Relaxed surfaces of Sn15La6Ni8SbBa2 (Pmm2)

Miller indices refer to the conventional cell with roughly a = 4.6 Å, b = 4.6 Å, c = 36.8 Å. A slab's termination, or an adsorbate's site, needn't be the most stable one. Unless it was free, the lattice is the bulk crystal's, which may come from another functional.

A (001) slab with H added as an adsorbate (8 Ba, 1 H, 24 La, 32 Ni, 4 Sb and 60 Sn atoms), relaxed in r2SCAN with the first 62 atoms held:
129
Lattice="-9.1748 0 0 -4.5874 -9.1585 0 0 0 52.6157" pbc="T T F"
Sn -4.587 0 6.799
Sn 0 0 6.799
Sb -9.175 -6.938 8.548
Sb -4.587 -6.938 8.548
Sb -9.175 -2.221 8.548
Sb -4.587 -2.221 8.548
Ba -6.881 -4.579 9.379
Ba -2.294 -4.579 9.379
Ba -6.881 0 9.729
Ba -2.294 0 9.729
Ni -9.175 -6.869 11.109
Ni -4.587 -6.869 11.109
Ni -9.175 -2.29 11.109
Ni -4.587 -2.29 11.109
Sn -11.468 -6.869 12.383
Sn -6.881 -6.869 12.383
Sn -9.175 -4.579 12.366
Sn -4.587 -4.579 12.366
Sn -6.881 -2.29 12.383
Sn -2.294 -2.29 12.383
Sn -4.587 0 12.366
Sn 0 0 12.366
Ni -6.881 -4.579 13.613
Ni -2.294 -4.579 13.613
Ni -6.881 0 13.613
Ni -2.294 0 13.613
La -9.175 -6.869 14.944
La -4.587 -6.869 14.944
La -9.175 -2.29 14.944
La -4.587 -2.29 14.944
Sn -6.881 -4.579 16.086
Sn -2.294 -4.579 16.086
Sn -6.881 0 16.086
Sn -2.294 0 16.086
Sn -11.468 -6.869 17.804
Sn -6.881 -6.869 17.804
Sn -6.881 -2.29 17.804
Sn -2.294 -2.29 17.804
La -9.175 -4.579 18.934
La -4.587 -4.579 18.934
La -4.587 0 18.934
La 0 0 18.934
Ni -11.468 -6.869 20.284
Ni -6.881 -6.869 20.284
Ni -6.881 -2.29 20.284
Ni -2.294 -2.29 20.284
Sn -9.175 -6.869 21.479
Sn -4.587 -6.869 21.479
Sn -6.881 -4.579 21.47
Sn -2.294 -4.579 21.47
Sn -9.175 -2.29 21.479
Sn -4.587 -2.29 21.479
Sn -6.881 0 21.47
Sn -2.294 0 21.47
Ni -9.175 -4.579 22.669
Ni -4.587 -4.579 22.669
Ni -4.587 0 22.669
Ni 0 0 22.669
La -11.468 -6.869 24.022
La -6.881 -6.869 24.022
La -6.881 -2.29 24.022
La -2.294 -2.29 24.022
Sn -9.176 -4.579 25.149
Sn -4.587 -4.579 25.149
Sn -4.587 0 25.148
Sn 0 0 25.148
Sn -9.175 -6.869 26.858
Sn -4.587 -6.869 26.858
Sn -9.175 -2.289 26.858
Sn -4.586 -2.29 26.858
La -6.881 -4.579 27.989
La -2.294 -4.579 27.994
La -6.881 -0.001 27.988
La -2.294 0.001 27.988
Ni -9.173 -6.87 29.337
Ni -4.588 -6.872 29.337
Ni -9.174 -2.287 29.337
Ni -4.589 -2.288 29.337
Sn -11.468 -6.875 30.533
Sn -6.881 -6.869 30.532
Sn -9.172 -4.58 30.517
Sn -4.59 -4.579 30.517
Sn -6.881 -2.29 30.532
Sn -2.294 -2.284 30.533
Sn -4.587 0 30.522
Sn 0 0 30.524
Ni -6.882 -9.155 31.727
Ni -6.881 -4.579 31.721
Ni -2.294 -4.579 31.699
Ni -6.88 -0.004 31.727
La -9.172 -6.872 33.069
La -4.59 -6.866 33.065
La -9.172 -2.292 33.065
La -4.59 -2.286 33.069
Sn -6.877 -9.145 34.205
Sn -6.881 -4.579 34.198
Sn -2.293 -4.579 34.172
Sn -6.884 -0.013 34.205
Sn -11.474 -6.86 35.879
Sn -6.876 -6.85 35.943
Sn -6.887 -2.307 35.943
Sn -2.288 -2.297 35.879
La -9.192 -4.583 37.023
La -4.571 -4.574 37.023
La -4.587 0.001 37.009
La 0 0.001 36.979
Ni -11.472 -6.834 38.338
Ni -2.289 -2.322 38.338
Ni -6.864 -6.823 38.433
Ni -6.897 -2.333 38.433
Sn -11.459 -9.103 39.495
Sn -2.303 -0.054 39.496
Sn -9.177 -6.873 39.582
Sn -4.572 -6.845 39.623
Sn -2.294 -4.578 39.576
Sn -9.189 -2.312 39.623
Sn -4.585 -2.284 39.582
Sn -6.881 -4.578 39.729
Ni 0 0.001 40.658
Ni -9.175 -9.158 40.783
Ni -9.195 -4.6 40.803
Ni -4.567 -4.557 40.803
Ba -11.408 -6.761 42.334
Ba -2.354 -2.395 42.334
H -9.175 -9.157 42.377
Ba -6.909 -7.427 42.359
Ba -6.854 -1.73 42.358
Sn -8.487 -4.557 43.208
Sn -5.275 -4.599 43.208

A (001) slab (8 Ba, 24 La, 32 Ni, 4 Sb and 60 Sn atoms), relaxed in r2SCAN with the first 62 atoms held:
128
Lattice="-9.1748 0 0 -4.5874 -9.1585 0 0 0 52.6157" pbc="T T F"
Sn -4.587 0 6.799
Sn 0 0 6.799
Sb -9.175 -6.938 8.548
Sb -4.587 -6.938 8.548
Sb -9.175 -2.221 8.548
Sb -4.587 -2.221 8.548
Ba -6.881 -4.579 9.379
Ba -2.294 -4.579 9.379
Ba -6.881 0 9.729
Ba -2.294 0 9.729
Ni -9.175 -6.869 11.109
Ni -4.587 -6.869 11.109
Ni -9.175 -2.29 11.109
Ni -4.587 -2.29 11.109
Sn -11.468 -6.869 12.383
Sn -6.881 -6.869 12.383
Sn -9.175 -4.579 12.366
Sn -4.587 -4.579 12.366
Sn -6.881 -2.29 12.383
Sn -2.294 -2.29 12.383
Sn -4.587 0 12.366
Sn 0 0 12.366
Ni -6.881 -4.579 13.613
Ni -2.294 -4.579 13.613
Ni -6.881 0 13.613
Ni -2.294 0 13.613
La -9.175 -6.869 14.944
La -4.587 -6.869 14.944
La -9.175 -2.29 14.944
La -4.587 -2.29 14.944
Sn -6.881 -4.579 16.086
Sn -2.294 -4.579 16.086
Sn -6.881 0 16.086
Sn -2.294 0 16.086
Sn -11.468 -6.869 17.804
Sn -6.881 -6.869 17.804
Sn -6.881 -2.29 17.804
Sn -2.294 -2.29 17.804
La -9.175 -4.579 18.934
La -4.587 -4.579 18.934
La -4.587 0 18.934
La 0 0 18.934
Ni -11.468 -6.869 20.284
Ni -6.881 -6.869 20.284
Ni -6.881 -2.29 20.284
Ni -2.294 -2.29 20.284
Sn -9.175 -6.869 21.479
Sn -4.587 -6.869 21.479
Sn -6.881 -4.579 21.47
Sn -2.294 -4.579 21.47
Sn -9.175 -2.29 21.479
Sn -4.587 -2.29 21.479
Sn -6.881 0 21.47
Sn -2.294 0 21.47
Ni -9.175 -4.579 22.669
Ni -4.587 -4.579 22.669
Ni -4.587 0 22.669
Ni 0 0 22.669
La -11.468 -6.869 24.022
La -6.881 -6.869 24.022
La -6.881 -2.29 24.022
La -2.294 -2.29 24.022
Sn -9.176 -4.579 25.148
Sn -4.587 -4.579 25.148
Sn -4.587 0 25.148
Sn 0 0 25.148
Sn -9.175 -6.869 26.859
Sn -4.587 -6.869 26.86
Sn -9.175 -2.289 26.86
Sn -4.587 -2.289 26.859
La -6.881 -9.157 27.99
La -6.881 -4.579 27.99
La -2.294 -4.579 27.997
La -6.881 0 27.99
Ni -9.174 -6.87 29.337
Ni -4.589 -6.87 29.338
Ni -9.173 -2.288 29.338
Ni -4.588 -2.287 29.337
Sn -11.468 -6.875 30.533
Sn -6.881 -6.867 30.533
Sn -9.171 -4.579 30.52
Sn -4.591 -4.578 30.52
Sn -6.88 -2.291 30.533
Sn -2.293 -2.283 30.533
Sn -4.587 0.001 30.524
Sn 0 0.001 30.524
Ni -6.881 -9.154 31.726
Ni -6.881 -4.579 31.727
Ni -2.294 -4.579 31.699
Ni -6.881 -0.004 31.725
La -9.173 -6.867 33.071
La -4.589 -6.867 33.069
La -9.172 -2.29 33.069
La -4.588 -2.289 33.07
Sn -6.88 -9.143 34.203
Sn -6.881 -4.578 34.206
Sn -2.293 -4.579 34.172
Sn -6.881 -0.014 34.203
Sn -11.47 -6.863 35.879
Sn -2.292 -2.296 35.879
Sn -6.881 -6.853 35.951
Sn -6.881 -2.305 35.951
La -9.193 -4.58 37.016
La -4.569 -4.579 37.016
La -4.587 0 36.961
La 0 0 36.961
Ni -11.477 -6.838 38.339
Ni -2.285 -2.318 38.339
Ni -6.888 -6.834 38.444
Ni -6.875 -2.322 38.444
Sn -11.469 -9.095 39.506
Sn -2.293 -0.062 39.506
Sn -9.191 -6.858 39.604
Sn -4.583 -6.857 39.605
Sn -2.294 -4.578 39.563
Sn -9.18 -2.3 39.605
Sn -4.571 -2.3 39.604
Sn -6.881 -4.578 39.727
Ni -4.587 0.001 40.671
Ni 0 0.001 40.671
Ni -9.197 -4.58 40.804
Ni -4.565 -4.578 40.804
Ba -11.47 -6.721 42.347
Ba -2.293 -2.435 42.347
Ba -6.887 -7.375 42.353
Ba -6.876 -1.781 42.353
Sn -8.543 -4.574 43.224
Sn -5.219 -4.583 43.224
